Relaxed structures: Ga on BAs(110)

The contact is strained to fit the semiconductor's face, in one or more orientations, and the learned potential PET-MAD chose the terminations. DFT then relaxed each cell, with the semiconductor's middle held.

A periodic cell with two interfaces (As48B46Ga50), relaxed in r2SCAN:
144
Lattice="-6.769 0 0 -3.3845 -9.5728 0 0.5627 3.402 35.5346" pbc="T T T"
B -8.461 -7.18 0
B -5.077 -7.18 0
As -6.769 -5.983 0
As -3.385 -5.983 0
B -5.077 -2.393 0
B -1.692 -2.393 0
As -6.769 -1.197 0
As -3.385 -1.197 0
As -8.461 -8.376 1.692
As -5.077 -8.376 1.692
B -6.769 -4.786 1.692
B -3.385 -4.786 1.692
As -5.077 -3.59 1.692
As -1.692 -3.59 1.692
B -6.769 0 1.692
B -3.385 0 1.692
B -8.461 -7.18 3.385
B -5.077 -7.18 3.385
As -6.769 -5.983 3.385
As -3.385 -5.983 3.385
B -5.077 -2.393 3.385
B -1.692 -2.393 3.385
As -6.769 -1.197 3.385
As -3.385 -1.197 3.385
B -6.772 0.033 5.038
As -8.454 -8.37 5.072
As -5.088 -8.369 5.076
B -6.772 -4.793 5.087
B -3.387 -4.795 5.093
As -5.074 -3.598 5.089
As -1.699 -3.594 5.089
B -3.388 0.005 5.075
B -5.081 -2.358 6.736
B -1.7 -2.361 6.742
As -6.769 -1.163 6.694
B -8.46 -7.19 6.777
B -5.086 -7.196 6.784
As -6.773 -5.982 6.802
As -3.393 -6.015 6.787
As -3.387 -1.18 6.785
B -6.804 -4.679 8.394
B -6.761 -0.046 8.425
As -8.469 -8.424 8.464
As -5.046 -8.43 8.483
B -3.372 -0.022 8.523
As -5.265 -3.362 8.556
As -1.549 -3.351 8.559
Ga -3.403 -4.832 8.996
Ga -6.816 -1.66 9.777
Ga -6.655 -5.471 10.338
Ga -4.713 -6.89 10.419
Ga -8.867 -6.835 10.365
Ga -3.522 -1.026 10.406
Ga -6.034 -3.342 11.875
Ga -3.408 -3.109 11.957
Ga -1.199 -1.555 12.085
Ga -4.785 0.531 12.059
Ga -2.205 0.859 12.099
Ga -8.36 -4.907 12.242
Ga -3.32 -7.408 12.613
Ga -7.516 -5.95 14.423
Ga -3.463 -5.526 14.39
Ga -4.293 -2.936 14.367
Ga -6.947 -2.372 14.375
Ga -0.827 0.259 14.371
Ga -3.534 1.064 14.389
Ga -5.258 -0.589 15.558
Ga -2.597 -1.337 15.721
Ga -5.16 -7.078 15.833
Ga -5.838 -4.497 15.81
Ga -1.876 -3.889 15.888
Ga -9.147 -7.571 15.953
Ga -5.78 -1.213 17.937
Ga -1.73 -0.606 17.971
Ga -5.839 -7.69 18.162
Ga -5.256 -3.804 18.179
Ga -2.502 -4.399 18.3
Ga -8.475 -6.919 18.383
Ga -4.408 -5.969 19.544
Ga -3.462 -2.186 19.496
Ga -4.15 0.362 19.486
Ga -0.116 0.96 19.489
Ga -7.522 -2.487 19.608
Ga -7.004 -5.074 19.78
Ga -8.064 -6.867 21.344
Ga -6.234 -0.577 21.495
Ga -3.892 -6.958 21.789
Ga -4.43 -2.552 21.84
Ga -1.808 -2.024 22.023
Ga -3.429 0.433 21.955
Ga -6.965 -4.129 22.257
Ga -6.164 -6.591 23.13
Ga -1.152 0.319 23.315
Ga -4.561 -4.486 23.441
Ga -9.096 -5.746 23.562
Ga -4.607 -0.684 24.055
Ga -7.974 -3.78 24.833
As -6.07 -2.375 25.295
As -3.035 -2.318 25.274
B -1.097 0.994 25.344
B -4.537 -3.704 25.415
As -2.821 2.116 25.408
As -6.156 2.179 25.395
B -4.513 0.957 25.456
As -7.893 -4.997 27.046
As -4.507 -4.97 27.032
B -6.197 -6.174 27.063
B -2.814 -6.178 27.084
B -6.201 -1.373 27.106
B -2.826 -1.356 27.095
As -1.112 -0.19 27.05
As -4.515 -0.173 27.166
B -7.893 -3.785 28.746
As -2.813 -2.59 28.748
B -4.509 -3.785 28.75
As -6.204 -2.594 28.759
B -4.514 1.042 28.813
B -1.124 1.009 28.757
As -6.212 2.215 28.78
As -2.81 2.211 28.767
B -6.2 -6.164 30.46
B -2.825 -6.163 30.466
As -7.897 -4.975 30.451
As -4.512 -4.968 30.454
B -6.205 -1.39 30.455
B -2.818 -1.392 30.452
As -4.511 -0.192 30.469
As -1.128 -0.192 30.451
B -7.899 -3.778 32.15
B -4.514 -3.778 32.15
As -6.206 -2.581 32.15
As -2.822 -2.581 32.15
B -4.514 1.009 32.15
B -1.13 1.009 32.15
As -6.206 2.205 32.15
As -2.822 2.205 32.15
B -6.206 -6.171 33.842
B -2.822 -6.171 33.842
As -7.899 -4.974 33.842
As -4.514 -4.974 33.842
B -6.206 -1.384 33.842
B -2.822 -1.384 33.842
As -4.514 -0.188 33.842
As -1.13 -0.188 33.842
